Relaxed surfaces of CdSn2Te3 (P-3m1)

Miller indices refer to the conventional cell with roughly a = 4.3 Å, c = 10.8 Å. A slab's termination, or an adsorbate's site, needn't be the most stable one. Unless it was free, the lattice is the bulk crystal's, which may come from another functional.

A (01-12) slab (5 Cd, 10 Sn and 15 Te atoms), relaxed in r2SCAN+rVV10:
30
Lattice="4.4333 0 0 0 13.1586 0 0 0 26.9912" pbc="T T F"
Te 0 8.994 7.145
Te 0 4.395 7.201
Sn 2.217 6.617 7.286
Sn 2.217 2.137 7.35
Te 0 13.011 7.382
Cd 2.217 10.961 7.532
Sn 0 4.375 10.237
Te 2.217 6.634 10.228
Sn 0 8.876 10.217
Cd 0 0.014 10.329
Te 2.217 2.147 10.302
Te 2.217 11.092 10.498
Te 0 0.198 13.395
Cd 2.217 2.24 13.496
Sn 2.217 6.62 13.475
Te 0 8.82 13.496
Sn 2.217 11.02 13.516
Te 0 4.283 13.596
Te 2.217 6.548 16.493
Te 2.217 2.334 16.689
Cd 0 4.467 16.662
Sn 0 0.106 16.755
Sn 0 8.764 16.775
Te 2.217 11.006 16.763
Cd 2.217 6.679 19.459
Sn 2.217 2.344 19.641
Te 0 4.629 19.609
Sn 2.217 11.023 19.706
Te 0 0.086 19.791
Te 0 8.645 19.846

A (01-13) slab (10 Cd, 20 Sn and 30 Te atoms), relaxed in r2SCAN+rVV10 with the first 22 atoms held:
60
Lattice="8.8667 0 0 -2.2167 15.7116 0 0 0 27.4362" pbc="T T F"
Te 0 13.644 11.454
Te 4.433 13.644 11.454
Sn 2.217 11.445 11.942
Sn 6.65 11.445 11.942
Te 0 9.263 12.412
Te 4.433 9.263 12.412
Sn 2.217 7.081 12.883
Sn 6.65 7.081 12.883
Te 0 4.883 13.371
Te 4.433 4.883 13.371
Cd 2.217 2.815 13.718
Cd 6.65 2.815 13.718
Te 0 0.747 14.066
Te 4.433 0.747 14.066
Sn 0 14.26 14.553
Sn 4.433 14.26 14.553
Te 2.217 12.078 15.024
Te 6.65 12.078 15.024
Sn 0 9.895 15.494
Sn 4.433 9.895 15.494
Te 2.217 7.697 15.982
Te 6.65 7.697 15.982
Te -0.005 3.723 7.25
Sn 2.003 1.676 7.72
Sn 6.854 1.674 7.701
Te 2.221 14.626 7.904
Te 6.636 15.202 7.94
Cd 0.093 12.86 8.643
Cd 4.359 12.876 8.645
Te 6.652 11.102 8.755
Te 2.208 10.692 8.937
Sn 0.078 8.627 9.5
Sn 4.391 8.622 9.49
Te 6.628 6.393 9.846
Te 2.231 6.473 9.796
Sn -0.031 4.296 10.222
Sn 4.49 4.376 10.44
Te 2.184 1.959 10.699
Te 6.653 1.976 10.693
Cd 2.199 15.668 10.664
Cd 6.656 15.617 10.853
Cd 4.428 5.724 16.584
Te 2.25 3.671 16.737
Te 6.647 3.653 16.743
Cd 0.017 5.673 16.772
Sn -0.057 1.253 16.996
Sn 4.464 1.333 17.215
Te -0.015 14.868 17.64
Te 4.455 14.948 17.59
Sn 2.139 12.714 17.936
Sn 6.692 12.718 17.947
Te 0.008 10.648 18.499
Te 4.431 10.239 18.681
Cd 2.124 8.481 18.793
Cd 6.724 8.465 18.791
Te 4.447 6.139 19.496
Te -0.004 6.715 19.532
Sn 2.431 3.953 19.717
Sn 6.446 3.955 19.736
Te 4.438 1.906 20.186

A (01-11) slab (8 Cd, 16 Sn and 24 Te atoms), relaxed in r2SCAN+rVV10 with the first 20 atoms held:
48
Lattice="8.8667 0 0 -2.2167 11.3545 0 0 0 28.8329" pbc="T T F"
Te 0 7.625 11.967
Te 4.433 7.625 11.967
Sn 2.217 9.779 12.553
Sn 6.65 9.779 12.553
Te 2.217 0.6 13.131
Te 6.65 0.6 13.131
Cd 0 2.596 13.774
Cd 4.433 2.596 13.774
Te 2.217 4.593 14.416
Te 6.65 4.593 14.416
Sn 0 6.769 14.995
Sn 4.433 6.769 14.995
Te 2.217 8.923 15.58
Te 6.65 8.923 15.58
Sn 0 11.077 16.166
Sn 4.433 11.077 16.166
Te 0 1.899 16.744
Te 4.433 1.899 16.744
Cd 2.217 3.895 17.387
Cd 6.65 3.895 17.387
Te 2.221 1.934 7.332
Sn 0.202 3.994 7.831
Sn 4.203 3.984 7.836
Te 2.197 6.154 8.275
Te 6.681 6.367 8.363
Sn -0.157 8.379 9.075
Sn 4.579 8.411 9.089
Te 6.598 10.614 9.513
Te 2.294 10.649 9.636
Cd 2.265 1.119 10.109
Cd 6.629 1.132 10.293
Te -0.063 3.213 10.687
Te 4.458 3.318 10.724
Sn 6.665 5.429 11.205
Sn 2.239 5.467 11.279
Te -0.007 5.96 17.864
Te 4.452 5.969 17.862
Sn 2.16 8.097 18.442
Sn 6.678 8.001 18.78
Te 0.01 10.18 19.153
Te 4.429 10.277 19.184
Sn -0.034 0.938 19.577
Sn 4.451 0.935 19.593
Te 6.662 3.019 20.2
Te 2.229 3.687 20.482
Cd -0.222 5.094 20.72
Cd 4.676 5.114 20.699
Te 6.667 6.905 21.606
